Relaxed structures: amorphous Ge30As10Te60

A learned potential made each cell by melting and quenching, and DFT then relaxed it at 0 K.

A cell of the glass, with its volume free (10 As, 30 Ge and 60 Te atoms), relaxed in r2SCAN+rVV10:
100
Lattice="14.9949 0 0 0 14.9949 0 0 0 14.9949" pbc="T T T"
Te 9.29 0.643 0.184
Te 4.355 2.868 0.335
As 3.88 10.189 0.319
Ge 8.523 4.62 0.408
Te 2.189 14.277 0.418
Ge 6.078 4.759 0.804
Te 9.15 7.123 0.801
Te 14.85 10.532 0.92
Ge 14.871 13.206 0.995
Ge 11.326 14.275 1.087
Te 0.331 4.406 1.296
Te 10.01 3.292 2.088
Ge 2.678 3.569 2.245
Te 10.087 12.243 2.185
As 2.386 7.102 2.365
Te 13.217 7.446 2.483
Te 6.369 13.594 2.647
Te 3.246 11.22 2.675
Te 6.142 8.36 2.859
Ge 5.809 5.809 3.064
Te 12.506 0.349 3.154
Te 13.462 11.029 3.28
Te 2.135 1.248 3.384
As 14.416 13.567 3.396
As 8.779 14.069 3.544
Ge 3.703 8.811 3.586
As 3.476 5.368 3.793
Te 6.054 2.323 4.008
Ge 10.144 5.119 4.044
Ge 0.457 7.191 3.961
Ge 11.428 7.285 4.385
Te 9.76 9.292 4.575
Ge 5.404 14.873 4.719
Te 0.534 4.798 5.108
Te 7.676 5.711 5.087
Ge 8.469 1.727 5.195
Te 6.407 11.445 5.394
Te 0.793 9.33 5.509
Te 11.378 3.412 5.658
Te 3.305 13.576 5.726
Ge 8.747 12.828 5.765
Te 3.345 8.469 6.152
Te 1.928 0.989 6.251
Ge 13.316 5.013 6.429
As 12.643 7.355 6.499
Te 13.671 0.61 6.55
Ge 7.245 3.487 6.651
Te 12.431 11.374 6.716
Te 7.193 14.865 6.728
Te 4.664 3.607 7.098
Ge 9.37 8.738 7.115
Te 11.02 14.816 7.375
Te 1.458 11.73 7.833
Te 10.555 6.583 7.884
Ge 6.721 10.996 7.923
Te 6.98 8.374 8.079
Ge 10.725 10.359 8.396
Ge 9.985 1.903 8.743
Te 0.774 6.972 8.712
As 14.029 11.887 8.742
Ge 14.231 14.345 8.717
Te 13.97 4.798 8.949
Te 4.966 12.444 9.148
Te 7.955 4.592 9.236
Te 1.817 14.52 9.23
Te 8.847 12.055 9.254
Ge 5.294 4.595 9.435
Te 4.389 6.924 10.015
Te 12.103 2.566 10.266
Ge 2.203 5.402 10.33
Ge 13.174 0.235 10.708
Te 11.626 9.386 10.652
Te 1.37 1.943 10.928
Te 8.633 0.631 10.959
Ge 7.452 2.945 11.309
Te 4.852 2.852 11.391
Te 14.293 7.854 11.491
Ge 5.684 11.607 11.507
Te 11.318 13.546 11.453
Te 7.838 8.194 11.628
Ge 8.053 10.794 11.595
Ge 13.079 11.431 11.787
Te 3.899 9.674 11.947
Te 1.821 11.474 12.151
As 0.094 0.111 12.276
Te 1.459 6.489 12.819
Ge 10.564 1.44 12.863
Te 9.314 4.089 12.921
Te 5.245 13.638 13.072
Te 12.804 4.774 13.443
As 0.348 4.161 13.681
Te 9.297 11.62 13.731
Te 12.661 7.529 13.78
Te 5.278 6.49 14.069
Ge 7.271 8.178 14.198
Ge 3.265 12.306 14.151
Te 12.089 10.776 14.332
Te 14.074 1.283 14.399
As 13.067 13.754 14.401
Te 6.526 10.619 14.934

A cell of the glass, with its volume free (10 As, 30 Ge and 60 Te atoms), relaxed in r2SCAN+rVV10:
100
Lattice="14.8128 0 0 0 14.8128 0 0 0 14.8128" pbc="T T T"
Te 3.309 5.005 0.031
As 14.406 11.503 0.138
Te 11.288 2.167 0.315
Ge 1.316 3.306 0.402
Ge 8.89 7.307 0.474
Ge 11.908 14.308 0.782
Ge 8.274 14.246 0.909
Te 0.802 8.662 1.231
As 10.759 10.186 1.165
Te 11.25 6.497 1.307
Ge 5.43 7.139 1.263
Ge 7.03 10.534 1.397
Te 2.087 13.523 1.392
Te 5.139 1.557 1.681
Te 14.283 4.57 1.784
Ge 1.486 1.214 1.851
Ge 5.139 4.275 2.02
Te 9.343 12.125 2.367
Ge 1.707 6.395 2.54
Te 13.23 11.728 2.476
Te 7.663 7.993 2.663
Ge 3.286 10.125 2.68
Ge 10.861 3.917 2.881
Te 13.991 0.867 3.063
Te 8.17 4.165 3.058
Ge 3.267 1.596 3.517
As 14.477 9.29 3.514
Ge 7.795 1.585 3.596
Te 4.068 7.662 3.595
Ge 0.683 13.105 3.771
Te 6.02 13.518 3.931
Te 10.587 1.128 4.127
Te 5.656 10.783 4.13
Te 3.22 4.171 4.216
Te 10.519 8.725 4.515
Te 1.602 10.541 4.813
As 0.018 2.52 4.952
Te 0.303 6.74 4.965
Te 11.644 5.431 5.189
Te 2.885 14.444 5.349
Te 12.519 10.078 5.967
Te 9.057 12.777 6.129
Ge 12.886 3.324 6.215
Te 6.822 5.859 6.307
Ge 6.807 14.028 6.423
Ge 0.79 0.776 6.549
Te 7.287 1.817 6.45
Ge 9.484 4.139 6.481
Ge 4.479 4.588 6.529
As 2.174 7.712 6.566
Te 10.943 1.632 6.836
Te 9.025 8.629 7.037
Te 13.585 14.031 7.095
Te 4.655 2.181 7.563
Te 4.815 9.26 7.704
As 2.774 5.688 7.932
As 14.45 11.677 7.931
Ge 10.919 10.149 8.045
Te 2.221 12.141 8.017
Te 14.356 4.104 8.191
Te 0.683 8.409 8.639
Te 5.546 13.302 8.631
Te 10.528 5.385 8.659
Te 10.088 12.57 8.676
Te 1.698 1.838 8.796
Ge 6.709 6.123 8.946
Ge 4.468 7.044 9.088
Ge 6.834 10.472 9.075
Ge 2.999 14.291 9.493
Ge 2.686 9.853 9.806
Te 8.094 8.093 9.99
Te 6.864 3.907 10.281
Te 12.054 9.493 10.283
Ge 13.771 11.547 10.349
Ge 9.441 4.052 10.572
Te 10.601 1.714 10.652
Te 13.347 5.585 10.657
As 6.587 0.347 11.341
Te 12.929 13.882 11.294
Te 5.302 11.039 11.355
Te 3.823 7.49 11.547
As 0.834 5.223 11.888
Te 0.912 10.837 11.875
Te 4.173 1.255 11.984
Te 2.593 13.701 12.002
As 7.056 12.811 12.326
Ge 6.18 8.596 12.528
Te 9.94 5.241 12.809
Te 0.195 2.86 12.903
Ge 9.85 1.324 13.121
Te 14.134 7.022 13.104
Te 7.315 1.807 13.435
Te 10.009 13.57 13.708
Te 12.244 10.505 13.824
Te 14.089 14.076 13.847
Te 7.263 5.719 14.002
Te 8.906 9.619 14
Ge 12.659 4.89 14.282
Te 4.687 9.343 14.745
Te 6.047 13.034 14.702

A cell of the glass, with its volume free (10 As, 30 Ge and 60 Te atoms), relaxed in r2SCAN+rVV10:
100
Lattice="14.977 0 0 0 14.977 0 0 0 14.977" pbc="T T T"
Ge 7.384 5.427 0.204
Te 5.377 9.612 0.42
As 11.401 11.82 0.417
Te 0.035 3.47 0.585
Ge 4.182 7.23 0.768
Ge 12.707 7.036 0.9
Ge 6.687 2.502 1.191
Te 14.03 13.193 1.597
Te 4.69 0.831 1.933
Ge 13.426 4.897 2.078
Te 14.725 10.429 2.148
Te 1.918 7.899 2.266
Te 12.271 9.022 2.525
Te 2.446 12.127 2.452
Te 6.756 12.411 2.537
Te 6.104 6.342 2.602
Te 7.854 8.588 2.61
Ge 4.701 10.779 2.658
Te 11.983 2.925 3.04
Te 3.221 4.479 2.968
Te 8.729 0.631 3.186
Te 10.221 13.238 3.349
Te 9.96 5.782 3.677
Ge 4.169 2.318 4.081
Ge 6.341 14.696 4.08
Te 14.554 5.554 4.32
Ge 8.43 11.539 4.514
Ge 3.006 8.161 4.593
As 9.407 8.133 4.713
As 4.999 9.618 4.824
Ge 1.793 11.63 4.93
Te 2.107 0.976 5.048
As 13.121 3.589 5.336
Te 3.618 5.768 5.469
Te 14.797 13.115 5.64
Te 6.204 2.313 5.719
Ge 11.198 5.092 5.85
Te 0.962 9.274 5.872
As 7.115 5.044 6.084
Te 4.06 11.641 6.297
Te 7.388 13.271 6.424
Te 11.48 14.774 6.429
Te 7.832 7.748 6.822
Te 11.955 7.343 7.019
Te 9.263 3.966 7.348
Te 3.414 14.97 7.273
Te 0.403 5.008 7.591
Ge 9.645 13.379 7.631
Te 10.207 10.817 7.833
Te 4.248 7.459 8.051
Ge 0.659 12.56 8.077
Ge 5.869 5.268 8.267
Ge 2.165 10.444 8.339
Te 14.784 1.402 8.574
Te 3.892 3.56 8.667
Ge 12.733 14.787 8.71
Ge 13.442 6.226 8.878
Ge 9.528 6.316 8.939
Ge 2.487 5.753 8.985
As 1.615 14.593 9.176
Te 13.302 12.305 9.332
Te 6.345 9.652 9.692
As 8.895 14.571 9.698
Te 14.538 8.329 10.049
Ge 8.821 10.48 9.986
Te 4.741 13.177 10.12
Te 11.827 4.587 10.158
Te 7.298 5.306 10.367
Te 11.102 0.801 10.526
Ge 1.49 6.805 10.979
Te 10.38 8.685 11.084
Te 1.126 11.08 11.052
Te 8.806 12.642 11.487
As 6.506 1.729 11.589
As 5.636 11.26 11.668
Ge 11.972 13.273 11.948
Te 0.677 4.504 11.958
As 4.697 3.42 12.052
Ge 4.859 14.918 12.069
Ge 3.293 10.483 12.268
Te 2.82 1.527 12.36
Ge 12.971 5.323 12.639
Te 14.363 14.639 12.567
Te 3.256 7.819 12.656
Te 9.447 3.261 12.953
Te 6.948 7.417 13.345
Te 12.868 10.855 13.339
Ge 9.315 8.496 13.498
Te 7.672 1.204 13.892
Te 2.811 12.425 14.088
Ge 14.929 12.463 14.099
Te 5.633 13.575 14.132
Te 12.1 3.072 14.172
Te 14.647 7.568 14.264
Ge 1.45 5.486 14.421
Te 10.727 14.185 14.354
Te 10.601 6.408 14.455
Te 5.013 4.067 14.614
Te 8.972 10.767 14.687
Ge 13.099 0.477 14.828

A cell of the glass, with its volume free (10 As, 30 Ge and 60 Te atoms), relaxed in r2SCAN+rVV10:
100
Lattice="14.9193 0 0 0 14.9193 0 0 0 14.9193" pbc="T T T"
Ge 6.111 3.41 0.076
Te 8.57 8.324 0.082
Ge 4.378 9.073 0.378
Ge 13.501 13.079 0.389
Te 8.726 3.679 0.474
Te 0.218 0.139 1.045
Te 12.614 4.052 1.139
Te 6.059 7.184 1.115
Te 1.144 6.539 1.221
Te 2.453 2.812 1.34
Te 12.92 8.306 1.318
As 4.601 0.029 1.384
Te 6.863 13.513 1.655
Ge 3.448 5.268 1.769
Ge 1.809 12.007 1.918
Te 11.51 12.428 1.981
Te 5.642 2.529 2.553
Ge 0.217 4.292 2.604
Te 11.645 1.996 2.714
Ge 12.117 6.202 2.735
Te 3.253 9.747 2.663
Te 7.886 0.818 3.034
Ge 13.874 0.731 3.243
Ge 6.232 9.631 3.423
Te 9.724 6.196 3.745
Ge 0.933 7.8 3.737
Te 9.194 10.239 3.838
Te 14.073 10.054 3.944
Te 3.482 14.294 3.897
As 2.907 1.881 4.342
Ge 4.243 5.602 4.36
Te 13.013 13.598 4.616
Te 13.861 5.95 4.672
Te 6.31 7.242 4.841
Te 0.344 2.126 4.973
Ge 10.357 8.306 5.292
Te 5.656 11.536 5.347
Ge 6.823 0.396 5.528
Te 7.639 3.165 5.632
Te 1.211 10.957 5.64
As 0.599 13.535 5.633
Ge 8.205 11.712 5.786
Te 9.309 14.072 5.794
Te 2.537 6.797 6.032
Ge 12.839 8.593 6.083
Ge 5.13 4.123 6.308
Te 11.394 2.22 6.776
Te 3.672 2.07 6.959
Ge 4.808 7.965 7.226
Te 11.996 10.942 7.195
Te 8.646 8.283 7.38
Ge 9.024 2.551 7.797
As 8.909 10.811 7.993
Te 0.054 13.325 8.166
Te 5.631 5.625 8.354
Te 4.315 11.811 8.365
As 14.744 0.985 8.475
As 7.669 0.656 8.617
As 0.708 8.692 8.569
Te 0.767 4.455 8.651
Te 11.967 7.023 8.744
Ge 12.36 1.269 9.005
Ge 6.733 11.191 9.334
Ge 14.481 6.645 9.377
Ge 12.2 9.572 9.414
Te 9.433 4.445 9.503
Te 2.907 7.685 9.567
Te 11.264 13.882 9.634
Te 5.97 2.124 9.907
Te 14.511 10.016 10.544
Ge 8.948 14.733 10.55
Te 3.016 0.408 10.655
Ge 0.449 0.728 10.824
Te 6.465 8.995 10.78
Te 12.319 3.147 10.851
Te 3.314 11.986 10.978
Te 10.311 10.223 11.092
Ge 7.877 3.283 11.251
Ge 0.86 4.196 11.263
Ge 3.914 9.442 11.263
Te 7.344 12.847 11.369
Te 3.352 3.971 12.004
Te 14.76 6.497 11.984
Te 0.127 13.412 12.054
As 14.426 2.438 12.296
Te 6.955 5.541 12.282
Te 9.181 1.437 12.616
Te 11.329 6.058 12.934
Te 12.456 13.727 12.976
As 11.922 10.543 13.13
Ge 2.934 1.566 13.193
Te 2.848 8.229 13.369
Te 5.588 1.18 13.654
Ge 8.924 5.885 13.993
As 11.212 8.339 14.215
Ge 4.646 5.428 14.313
Te 5.749 11.145 14.456
Te 10.001 11.662 14.612
Te 3.512 12.813 14.757
Te 0.059 10.948 14.914

A cell of the glass, with its volume free (10 As, 30 Ge and 60 Te atoms), relaxed in r2SCAN+rVV10:
100
Lattice="14.9632 0 0 0 14.9632 0 0 0 14.9632" pbc="T T T"
Te 6.391 11.61 0.174
Ge 7.308 9.153 0.301
Ge 2.348 14.081 0.624
Te 13.931 8.905 0.837
Te 3.035 9.161 0.77
Ge 9.908 11.732 0.885
Te 0.645 0.996 1.048
Te 11.48 1.435 1.027
Ge 9.368 14.669 0.99
Ge 0.939 10.594 1.061
Te 7.336 1.614 1.159
Te 4.686 5.192 1.355
Te 12.421 12.491 1.437
Te 11.017 6.919 1.545
Ge 2.631 2.565 1.6
Ge 4.466 11.04 1.856
Ge 8.891 5.345 2.06
Te 1.768 4.863 2.419
As 3.275 13.062 2.673
Ge 7.359 8.951 2.784
Ge 9.37 2.931 2.947
Te 12.795 5.142 3.188
Te 1.09 11.869 3.341
Te 9.323 10.638 3.397
Ge 6.356 1.288 3.555
Te 3.704 1.597 3.913
Te 7.482 6.606 3.878
Te 5.318 9.923 4.056
Ge 10.747 8.374 4.228
Te 13.305 9.453 4.206
Te 12.313 12.529 4.204
Te 10.709 0.042 4.331
Te 6.743 13.785 4.429
Te 14.329 2.188 4.467
Te 7.54 3.068 4.997
Ge 2.266 4.122 5.068
Te 10.912 4.355 5.057
Ge 12.022 1.966 5.664
Te 0.378 0.013 5.817
Te 4.364 5.568 5.909
Ge 9.017 13.585 6.041
Te 0.282 5.718 6.066
Te 4.943 1.649 6.835
Te 2.045 9.175 6.771
Ge 13.087 9.685 6.808
Te 10.479 9.894 6.811
Te 3.259 12.705 6.772
Ge 2.415 6.642 7.238
Ge 5.583 13.924 7.189
Te 14.199 11.991 7.268
Ge 4.385 10.387 7.524
Te 8.578 0.774 7.618
Te 2.674 2.759 7.771
Te 7.228 11.453 7.859
As 0.938 0.845 8.242
Te 12.064 1.549 8.232
Ge 10.985 5.893 8.195
Te 13.951 7.724 8.269
Te 5.814 7.685 8.435
As 14.348 2.793 8.477
Te 8.702 4.403 8.459
Ge 9.823 8.169 8.675
Te 11.088 13 9.171
Ge 1.28 9.189 9.577
Ge 7.69 9.233 9.562
Te 1.859 5.864 9.779
Ge 7.052 5.807 9.872
Te 14.863 11.479 9.94
Ge 7.457 12.969 9.974
As 9.231 14.674 9.956
Te 4.018 10.488 10.214
Te 5.292 14.42 10.315
Te 11.597 8.906 10.465
As 3.054 12.888 10.493
Te 11.383 4.883 10.647
Te 5.686 3.812 10.836
Ge 14.434 2.719 10.986
Ge 10.716 11.271 11.081
Ge 3.691 5.273 11.581
As 13.818 5.032 11.683
Te 8.43 7.193 11.722
Te 12.922 0.758 11.826
Te 8.147 11.199 11.821
Te 1.87 1.986 11.864
Te 0.808 9.442 12.466
Te 9.154 2.353 12.69
Te 4.246 7.561 12.695
As 3.419 12.264 12.923
Te 12.319 11.802 13.126
As 2.26 4.156 13.278
As 13.317 9.262 13.256
Te 9.024 14.623 13.284
Ge 11.623 2.253 13.546
Ge 6.631 7.358 13.639
Te 4.316 14.57 13.935
Te 0.932 12.459 14.035
Te 13.018 4.39 14.062
As 4.124 3.208 14.659
Te 9.835 9.14 14.656
Te 7.249 5.066 14.852

A cell of the glass, with its volume free (10 As, 30 Ge and 60 Te atoms), relaxed in r2SCAN+rVV10:
100
Lattice="14.8409 0 0 0 14.8409 0 0 0 14.8409" pbc="T T T"
Ge 1.12 3.148 0.189
Te 6.571 1.431 0.336
Te 4.942 8.587 0.279
Te 8.42 12.108 0.272
Te 14.682 9.353 0.354
Te 2.076 12.554 0.491
Te 11.487 4.054 0.603
Te 0.285 5.529 0.662
Ge 8.666 14.67 0.921
Te 4.493 4.79 1.053
Te 12.1 8.523 1.077
Ge 11.947 1.396 1.382
Te 8.809 6.894 1.589
Ge 1.438 14.816 1.617
Te 2.874 2.193 1.921
Te 12.228 12.885 1.86
As 9.237 4.367 2.166
Ge 3.992 7.086 2.201
Te 7.048 10.755 2.291
Ge 0.492 11.297 2.335
Ge 11.132 10.529 2.857
As 1.737 7.794 3.018
Te 5.386 14.392 3
Te 9.489 0.873 3.214
Te 2.605 10.142 3.625
Te 13.505 1.899 3.705
Te 13.031 5.466 3.841
Te 6.388 4.178 3.887
Ge 13.305 14.098 3.938
Ge 6.955 1.506 3.984
Te 5.819 7.449 4.038
Te 1.049 13.644 4.041
Ge 10.488 4.968 4.247
Te 13.329 10.051 4.369
Te 8.425 11.567 4.539
Te 9.339 7.134 5.097
Ge 6.511 13.297 5.089
Te 2.808 4.429 5.159
Ge 2.273 7.015 5.287
Ge 13.213 7.621 5.375
Te 9.913 2.92 5.81
Ge 12.337 1.801 6.153
Te 12.008 13.925 6.195
As 4.461 7.654 6.314
Te 3.268 1.294 6.392
Te 4.678 11.785 6.351
Te 6.99 0.606 6.5
Te 6.702 4.331 6.667
Ge 11.245 7.568 6.826
Te 0.398 7.619 6.995
As 4.273 5.249 7.19
Te 0.4 13.343 7.331
As 10.826 9.908 7.434
Ge 3.121 13.722 7.484
Ge 0.919 1.29 7.59
Te 14.161 3.386 7.585
Te 7.484 8.483 8.034
Te 8.489 12.716 8.269
Te 11.679 5.645 8.548
Ge 6.051 11.778 8.733
Te 13.018 10.252 8.835
Te 3.571 9.187 9.045
Te 1.441 4.591 9.116
As 9.647 9.034 9.401
Te 4.656 13.966 9.661
Te 9.435 2.216 9.831
Te 6.493 5.354 9.981
Ge 0.014 13.792 9.972
Ge 6.028 9.551 10.069
Te 1.472 1.111 10.167
Te 5.298 2.877 10.205
Te 12.305 14.288 10.336
As 9.176 11.288 10.371
Ge 11.616 11.748 10.495
As 3.073 7.098 10.561
As 10.513 6.064 10.913
Te 0.973 11.739 11.232
Ge 7.38 1.873 11.421
Ge 0.048 4.937 11.439
Te 13.307 2.706 11.49
Ge 10.9 3.653 11.459
Ge 3.209 12.978 11.699
Te 7.18 14.13 11.825
Te 5.229 6.782 12.083
Te 12.587 7.005 12.2
Te 1.494 8.223 12.358
Te 4.775 11.132 12.639
Te 2.229 3.733 12.698
Te 12.299 11.407 12.974
Te 3.358 0.28 13.133
Te 8.728 9.091 13.08
Ge 11.331 9.012 13.405
As 7.546 3.209 13.516
Ge 9.982 2.845 13.609
Te 8.389 6.421 13.676
Te 10.447 0.264 13.827
Ge 5.58 13.78 14.048
Ge 2.633 6.076 14.101
Ge 2.827 9.938 14.149
Te 14.404 0.989 14.761
